Relaxed point defects in SnSe2 (P-3m1)

Each is one defect in a periodic cell, named by the atoms that it adds and removes. Nearby atoms may have rearranged, and its site needn't be the most stable one. Unless it was free, the lattice is the bulk crystal's, which may come from another functional.

One Se vacancy (Se35Sn18, charge +2), relaxed in r2SCAN+rVV10:
53
Lattice="11.4765 0 0 5.7382 9.9389 0 0 0 12.4636" pbc="T T T"
Sn 7.668 6.635 0.004
Sn 9.586 9.929 0.046
Sn 13.372 9.928 0.033
Sn 11.48 6.65 0.059
Se 5.732 5.519 1.547
Se 3.783 2.229 1.595
Se 7.701 2.223 1.582
Se 9.556 5.469 1.594
Se 13.387 5.477 1.599
Se 7.597 8.864 1.579
Se 15.342 8.869 1.575
Se 11.472 8.839 1.65
Se 1.914 1.112 4.645
Se 5.752 1.125 4.648
Se 9.588 1.114 4.65
Se 11.49 4.406 4.637
Se 9.564 7.732 4.642
Se 13.421 7.733 4.642
Se 3.845 4.422 4.666
Se 7.658 4.424 4.668
Se 5.753 7.729 4.671
Sn 0 -0.001 6.236
Sn 1.913 3.308 6.227
Sn 5.74 3.308 6.245
Sn 9.568 3.309 6.229
Sn 3.825 6.621 6.24
Sn 7.654 6.622 6.24
Sn 11.477 6.621 6.2
Sn 9.563 9.937 6.214
Sn 13.39 9.938 6.218
Se 3.806 2.184 7.806
Se 7.647 2.185 7.809
Se 11.467 2.202 7.803
Se 5.725 5.508 7.814
Se 9.567 5.515 7.801
Se 13.358 5.515 7.799
Se 7.65 8.833 7.807
Se 11.465 8.818 7.784
Se 15.281 8.833 7.808
Se 3.89 4.459 10.784
Se 7.601 4.473 10.776
Se 5.761 7.646 10.768
Se 5.75 1.111 10.901
Se 9.623 1.142 10.944
Se 9.586 7.736 10.913
Se 13.396 7.735 10.904
Se 1.881 1.144 10.961
Se 11.491 4.362 10.982
Sn 2.117 3.427 12.339
Sn 9.37 3.427 12.316
Sn 5.741 9.712 12.291
Sn 5.746 3.311 12.451
Sn 15.3 6.634 12.456

One Se vacancy (Se35Sn18, charge +1, atomic moments summing to 0.6 μB), loosely relaxed in r2SCAN+rVV10:
53
Lattice="11.4765 0 0 5.7382 9.9389 0 0 0 12.4636" pbc="T T T"
Sn 3.85 0.005 0.048
Sn 5.719 3.315 0.015
Sn 1.991 3.352 0.037
Sn 3.818 6.614 0.021
Sn 7.671 6.638 0.023
Sn 11.495 6.644 0.041
Sn 13.386 9.935 -0.001
Se 7.736 2.227 1.548
Se 5.747 5.526 1.581
Se 9.561 5.459 1.583
Se 11.497 8.842 1.62
Se 7.599 8.857 1.592
Se 15.358 8.899 1.555
Se 3.896 2.18 1.661
Se 13.401 5.588 1.652
Se 1.916 1.118 4.628
Se 5.766 1.118 4.649
Se 9.585 1.115 4.647
Se 11.492 4.41 4.628
Se 9.578 7.733 4.628
Se 13.415 7.748 4.649
Se 3.848 4.429 4.668
Se 7.652 4.421 4.66
Se 5.741 7.726 4.655
Sn 1.913 3.31 6.218
Sn 5.74 3.304 6.249
Sn 9.568 3.311 6.22
Sn 7.649 6.625 6.223
Sn 11.479 6.623 6.202
Sn 15.298 6.627 6.247
Sn 5.74 9.937 6.218
Sn 9.564 9.937 6.199
Sn 13.392 9.938 6.234
Se 3.8 2.18 7.802
Se 7.657 2.191 7.817
Se 11.469 2.198 7.794
Se 5.721 5.508 7.815
Se 9.559 5.516 7.791
Se 13.356 5.508 7.804
Se 7.647 8.83 7.79
Se 11.453 8.82 7.787
Se 15.297 8.839 7.816
Se 7.533 4.5 10.775
Se 5.751 7.59 10.779
Se 1.898 1.077 10.907
Se 5.765 1.133 10.895
Se 9.646 1.15 10.911
Se 3.805 4.409 10.887
Se 11.448 4.411 10.913
Se 9.577 7.74 10.92
Se 13.431 7.738 10.892
Sn 9.37 3.451 12.253
Sn 5.765 9.704 12.26

One Sn vacancy (Se36Sn17, charge -4), relaxed in r2SCAN+rVV10:
53
Lattice="11.4765 0 0 5.7382 9.9389 0 0 0 12.4636" pbc="T T T"
Sn 5.738 3.311 0.044
Sn 13.513 9.938 0.008
Se 9.542 5.509 1.469
Se 13.38 5.48 1.477
Se 11.439 8.846 1.488
Se 3.817 2.194 1.607
Se 7.63 2.198 1.622
Se 11.465 2.221 1.565
Se 5.733 5.507 1.614
Se 7.665 8.825 1.567
Se 15.195 8.756 1.64
Se 1.92 1.113 4.641
Se 5.761 1.074 4.619
Se 9.583 1.111 4.649
Se 3.81 4.436 4.622
Se 7.686 4.432 4.62
Se 5.756 7.74 4.629
Se 9.586 7.721 4.644
Se 11.482 4.43 4.66
Se 13.378 7.728 4.651
Sn 1.913 3.315 6.238
Sn 5.739 3.312 6.192
Sn 9.56 3.316 6.238
Sn 3.827 6.626 6.218
Sn 7.655 6.623 6.22
Sn 5.739 9.935 6.231
Sn 9.569 9.937 6.217
Sn 13.387 9.938 6.239
Sn 11.479 6.625 6.263
Se 3.836 2.208 7.807
Se 7.631 2.212 7.812
Se 11.461 2.194 7.824
Se 5.733 5.506 7.795
Se 9.533 5.509 7.834
Se 13.409 5.505 7.835
Se 7.639 8.827 7.812
Se 15.294 8.825 7.82
Se 11.456 8.861 7.836
Se 2.033 1.183 10.792
Se 11.489 4.432 10.832
Se 9.587 7.736 10.822
Se 13.401 7.74 10.84
Se 9.541 1.11 10.867
Se 5.754 7.717 10.863
Se 5.775 1.086 10.971
Se 7.672 4.423 10.967
Se 3.842 4.456 10.962
Sn 11.48 6.628 12.406
Sn 3.904 6.729 12.446
Sn 7.595 6.731 12.443
Sn 9.44 9.933 12.444
Sn 9.622 3.201 12.452
Sn 13.32 3.207 12.455

One Sn vacancy (Se36Sn17, charge -2, atomic moments summing to 1.3 μB), relaxed in r2SCAN+rVV10:
53
Lattice="11.4765 0 0 5.7382 9.9389 0 0 0 12.4636" pbc="T T T"
Sn 5.75 3.319 0.032
Sn 13.349 3.251 0.013
Sn 9.484 9.929 0.004
Se 11.486 2.212 1.544
Se 9.548 5.506 1.512
Se 13.37 5.507 1.533
Se 11.455 8.826 1.528
Se 3.829 2.201 1.593
Se 7.637 2.188 1.594
Se 5.717 5.514 1.599
Se 15.167 8.747 1.626
Se 7.666 8.829 1.552
Se 1.926 1.11 4.64
Se 5.751 1.089 4.634
Se 9.581 1.104 4.641
Se 3.822 4.435 4.635
Se 7.681 4.435 4.631
Se 5.751 7.742 4.643
Se 11.481 4.434 4.654
Se 9.584 7.722 4.653
Se 13.382 7.727 4.659
Sn 0.003 0.001 6.228
Sn 7.653 0.001 6.23
Sn 5.745 3.315 6.194
Sn 9.566 3.309 6.226
Sn 13.386 3.312 6.223
Sn 3.825 6.627 6.231
Sn 7.652 6.629 6.228
Sn 9.562 9.934 6.223
Sn 11.475 6.624 6.26
Se 3.83 2.21 7.794
Se 7.635 2.211 7.8
Se 11.464 2.197 7.815
Se 5.733 5.507 7.798
Se 9.54 5.504 7.82
Se 13.394 5.5 7.821
Se 7.635 8.832 7.817
Se 11.464 8.849 7.821
Se 15.294 8.829 7.812
Se 2.053 1.191 10.814
Se 11.509 4.425 10.845
Se 9.583 7.748 10.843
Se 5.762 1.111 10.918
Se 9.554 1.103 10.892
Se 3.845 4.429 10.913
Se 7.666 4.425 10.932
Se 5.732 7.724 10.902
Se 13.388 7.728 10.855
Sn 7.733 0.004 12.438
Sn 9.613 3.238 12.448
Sn 11.464 6.618 12.415
Sn 3.871 6.682 12.436
Sn 7.61 6.697 12.453

One Sn vacancy (Se36Sn17, charge -3, atomic moments summing to 0.6 μB), relaxed in r2SCAN+rVV10:
53
Lattice="11.4765 0 0 5.7382 9.9389 0 0 0 12.4636" pbc="T T T"
Sn 13.326 3.227 0.046
Sn 5.737 3.312 0.038
Sn 9.459 9.919 0.04
Se 9.55 5.509 1.485
Se 13.396 5.524 1.501
Se 11.495 8.842 1.503
Se 3.827 2.199 1.628
Se 7.63 2.184 1.592
Se 11.454 2.24 1.585
Se 5.717 5.514 1.592
Se 7.7 8.779 1.608
Se 15.242 8.798 1.572
Se 1.924 1.114 4.634
Se 5.753 1.084 4.623
Se 9.578 1.105 4.646
Se 3.822 4.437 4.621
Se 7.684 4.436 4.62
Se 5.746 7.735 4.645
Se 9.594 7.716 4.648
Se 11.48 4.442 4.652
Se 13.393 7.733 4.663
Sn 0.005 0 6.229
Sn 7.647 0.003 6.24
Sn 5.741 3.314 6.188
Sn 9.56 3.315 6.229
Sn 13.388 3.319 6.218
Sn 3.824 6.618 6.237
Sn 7.655 6.624 6.226
Sn 9.565 9.932 6.215
Sn 11.48 6.624 6.265
Se 3.823 2.206 7.786
Se 7.623 2.219 7.807
Se 11.466 2.202 7.813
Se 5.734 5.496 7.802
Se 9.535 5.505 7.832
Se 13.394 5.498 7.836
Se 7.639 8.829 7.816
Se 15.295 8.827 7.816
Se 11.458 8.852 7.832
Se 9.517 1.146 10.83
Se 13.392 7.73 10.822
Se 9.59 7.753 10.843
Se 1.982 1.141 10.88
Se 5.726 1.094 10.947
Se 3.821 4.418 10.947
Se 7.664 4.421 10.948
Se 11.509 4.424 10.851
Se 5.761 7.696 10.851
Sn 7.762 0.009 12.41
Sn 11.477 6.625 12.408
Sn 3.897 6.714 12.408
Sn 7.602 6.712 12.44
Sn 9.617 3.22 12.451

One Sn vacancy (Se36Sn17, charge -1, atomic moments summing to 0.6 μB), loosely relaxed in r2SCAN+rVV10:
53
Lattice="11.4765 0 0 5.7382 9.9389 0 0 0 12.4636" pbc="T T T"
Sn 13.45 9.923 0.118
Sn 15.312 6.694 0.306
Se 7.125 8.927 1.007
Se 11.49 2.084 1.432
Se 3.773 2.108 1.488
Se 11.212 8.843 1.493
Se 7.615 2.238 1.608
Se 13.317 5.377 1.59
Se 9.589 5.475 1.565
Se 5.815 5.456 1.657
Se 14.992 8.756 1.86
Se 1.938 1.102 4.642
Se 5.765 1.081 4.605
Se 9.578 1.094 4.64
Se 3.839 4.432 4.601
Se 7.681 4.42 4.635
Se 5.744 7.746 4.629
Se 11.483 4.405 4.659
Se 9.558 7.733 4.655
Se 13.344 7.704 4.673
Sn 3.846 0 6.218
Sn 1.93 3.32 6.217
Sn 5.75 3.307 6.165
Sn 9.573 3.296 6.226
Sn 3.822 6.605 6.213
Sn 7.648 6.63 6.216
Sn 5.744 9.934 6.22
Sn 13.382 9.938 6.221
Sn 11.479 6.608 6.275
Se 3.876 2.233 7.769
Se 7.651 2.204 7.79
Se 11.485 2.191 7.802
Se 5.744 5.527 7.786
Se 9.545 5.502 7.808
Se 13.405 5.485 7.835
Se 7.645 8.835 7.803
Se 11.463 8.832 7.828
Se 15.295 8.804 7.794
Se 2.145 1.333 10.604
Se 11.469 4.456 10.845
Se 9.588 7.633 10.801
Se 5.901 1.093 10.872
Se 7.673 4.364 10.875
Se 9.64 1.028 11.006
Se 3.941 4.658 10.972
Se 13.504 7.727 10.976
Se 5.937 8.269 11.482
Sn 3.758 0.019 12.165
Sn 1.886 3.243 12.354
Sn 9.615 3.222 12.455
Sn 5.71 3.287 12.46
Sn 7.734 6.47 12.45
Sn 11.513 6.628 12.459

One interstitial Sn atom (Se36Sn19, charge +4), loosely relaxed in r2SCAN+rVV10:
55
Lattice="11.4765 0 0 5.7382 9.9389 0 0 0 12.4636" pbc="T T T"
Sn 11.496 6.629 0.064
Se 11.488 2.133 1.46
Se 3.811 2.208 1.524
Se 5.729 5.51 1.539
Se 7.595 8.883 1.45
Se 15.338 8.861 1.479
Se 7.649 2.205 1.564
Se 9.535 5.506 1.58
Se 13.429 5.497 1.557
Se 11.469 8.874 1.554
Sn 0.002 0.002 3.111
Se 7.682 4.436 4.647
Se 1.877 1.083 4.744
Se 5.748 1.066 4.668
Se 3.79 4.445 4.667
Se 11.491 4.429 4.681
Se 9.573 7.741 4.663
Se 13.405 7.738 4.711
Se 9.626 1.062 4.773
Se 5.732 7.809 4.764
Sn 5.722 3.309 6.162
Sn 9.575 3.401 6.285
Sn 13.356 3.398 6.306
Sn 7.738 6.597 6.277
Sn 11.461 6.624 6.267
Sn 15.19 6.58 6.342
Sn 9.62 9.865 6.295
Sn 13.296 9.872 6.336
Sn 11.467 0.008 6.604
Se 3.769 2.167 7.754
Se 7.652 2.203 7.755
Se 5.737 5.54 7.756
Se 11.445 2.296 7.923
Se 9.569 5.527 7.893
Se 13.315 5.525 7.92
Se 7.695 8.771 7.91
Se 11.445 8.776 7.914
Se 15.221 8.789 7.93
Se 1.997 1.154 10.757
Se 5.774 1.166 10.767
Se 9.522 1.172 10.778
Se 3.905 4.417 10.77
Se 7.646 4.413 10.799
Se 5.774 7.647 10.766
Se 11.486 4.399 10.93
Se 9.57 7.745 10.938
Se 13.447 7.777 10.938
Sn 5.752 9.935 12.083
Sn 2.031 3.36 12.348
Sn 3.923 0.078 12.354
Sn 7.596 0.082 12.392
Sn 5.755 3.311 12.423
Sn 9.483 3.346 12.412
Sn 3.863 6.544 12.381
Sn 7.646 6.542 12.403

One interstitial Sn atom (Se36Sn19, charge +2), relaxed in r2SCAN+rVV10:
55
Lattice="11.4765 0 0 5.7382 9.9389 0 0 0 12.4636" pbc="T T T"
Se 11.461 2.247 1.432
Se 7.663 8.814 1.437
Se 3.812 2.198 1.487
Se 7.639 2.204 1.491
Se 5.726 5.519 1.499
Se 9.529 5.514 1.524
Se 13.406 5.512 1.526
Se 15.257 8.827 1.456
Se 11.459 8.866 1.504
Sn 0.002 0.002 3.112
Se 5.76 1.078 4.719
Se 3.812 4.431 4.7
Se 7.692 4.429 4.702
Se 11.492 4.424 4.727
Se 9.58 7.737 4.737
Se 13.408 7.743 4.737
Se 1.96 1.117 4.769
Se 9.556 1.127 4.79
Se 5.757 7.696 4.79
Sn 5.74 3.314 6.228
Sn 9.571 3.367 6.333
Sn 13.383 3.363 6.324
Sn 7.706 6.595 6.342
Sn 11.48 6.624 6.297
Sn 15.248 6.588 6.341
Sn 9.608 9.906 6.344
Sn 13.342 9.904 6.35
Sn 5.737 9.93 6.55
Se 3.822 2.221 7.838
Se 7.627 2.209 7.839
Se 5.726 5.493 7.844
Se 11.468 2.263 7.928
Se 9.578 5.522 7.922
Se 13.353 5.522 7.916
Se 7.688 8.793 7.942
Se 11.462 8.796 7.926
Se 15.244 8.794 7.935
Se 9.532 1.15 10.747
Se 1.974 1.149 10.753
Se 5.755 1.147 10.761
Se 3.868 4.421 10.774
Se 7.639 4.423 10.766
Se 11.491 4.45 10.845
Se 5.751 7.679 10.762
Se 9.592 7.733 10.849
Se 13.397 7.722 10.851
Sn 0.007 0.011 12.139
Sn 3.876 0.038 12.337
Sn 7.61 0.038 12.342
Sn 9.509 3.349 12.346
Sn 1.973 3.356 12.347
Sn 5.741 3.319 12.393
Sn 3.835 6.58 12.366
Sn 7.649 6.576 12.357
Sn 11.479 6.629 12.46

One interstitial Sn atom (Se36Sn19, charge +3, atomic moments summing to 0.7 μB), relaxed in r2SCAN+rVV10:
55
Lattice="11.4765 0 0 5.7382 9.9389 0 0 0 12.4636" pbc="T T T"
Sn 11.485 6.626 0.038
Se 7.626 8.841 1.448
Se 3.818 2.208 1.509
Se 7.643 2.209 1.53
Se 11.472 2.192 1.457
Se 5.729 5.517 1.526
Se 13.417 5.504 1.546
Se 15.299 8.838 1.472
Se 11.464 8.868 1.534
Se 9.53 5.507 1.556
Sn 0.001 0.001 3.112
Se 5.756 1.072 4.691
Se 3.804 4.44 4.683
Se 7.691 4.437 4.669
Se 11.487 4.425 4.7
Se 9.579 7.733 4.7
Se 13.402 7.738 4.71
Se 1.918 1.104 4.752
Se 9.592 1.1 4.775
Se 5.743 7.751 4.768
Sn 5.737 3.314 6.187
Sn 9.571 3.386 6.306
Sn 13.368 3.384 6.307
Sn 7.719 6.596 6.305
Sn 11.476 6.621 6.274
Sn 15.218 6.593 6.326
Sn 9.613 9.886 6.308
Sn 13.327 9.885 6.326
Sn 17.207 9.936 6.571
Se 3.8 2.198 7.782
Se 7.637 2.201 7.788
Se 5.724 5.518 7.793
Se 11.456 2.282 7.916
Se 9.577 5.531 7.903
Se 13.34 5.528 7.912
Se 7.698 8.779 7.92
Se 11.458 8.784 7.907
Se 15.229 8.79 7.926
Se 1.99 1.154 10.763
Se 5.761 1.16 10.78
Se 9.52 1.164 10.769
Se 3.881 4.411 10.781
Se 7.644 4.413 10.781
Se 5.764 7.661 10.774
Se 11.49 4.424 10.894
Se 9.581 7.739 10.902
Se 13.418 7.748 10.907
Sn 0.01 0.008 12.118
Sn 3.894 0.057 12.36
Sn 7.604 0.06 12.381
Sn 5.75 3.322 12.414
Sn 9.497 3.347 12.384
Sn 1.996 3.353 12.363
Sn 3.85 6.559 12.382
Sn 7.647 6.553 12.384
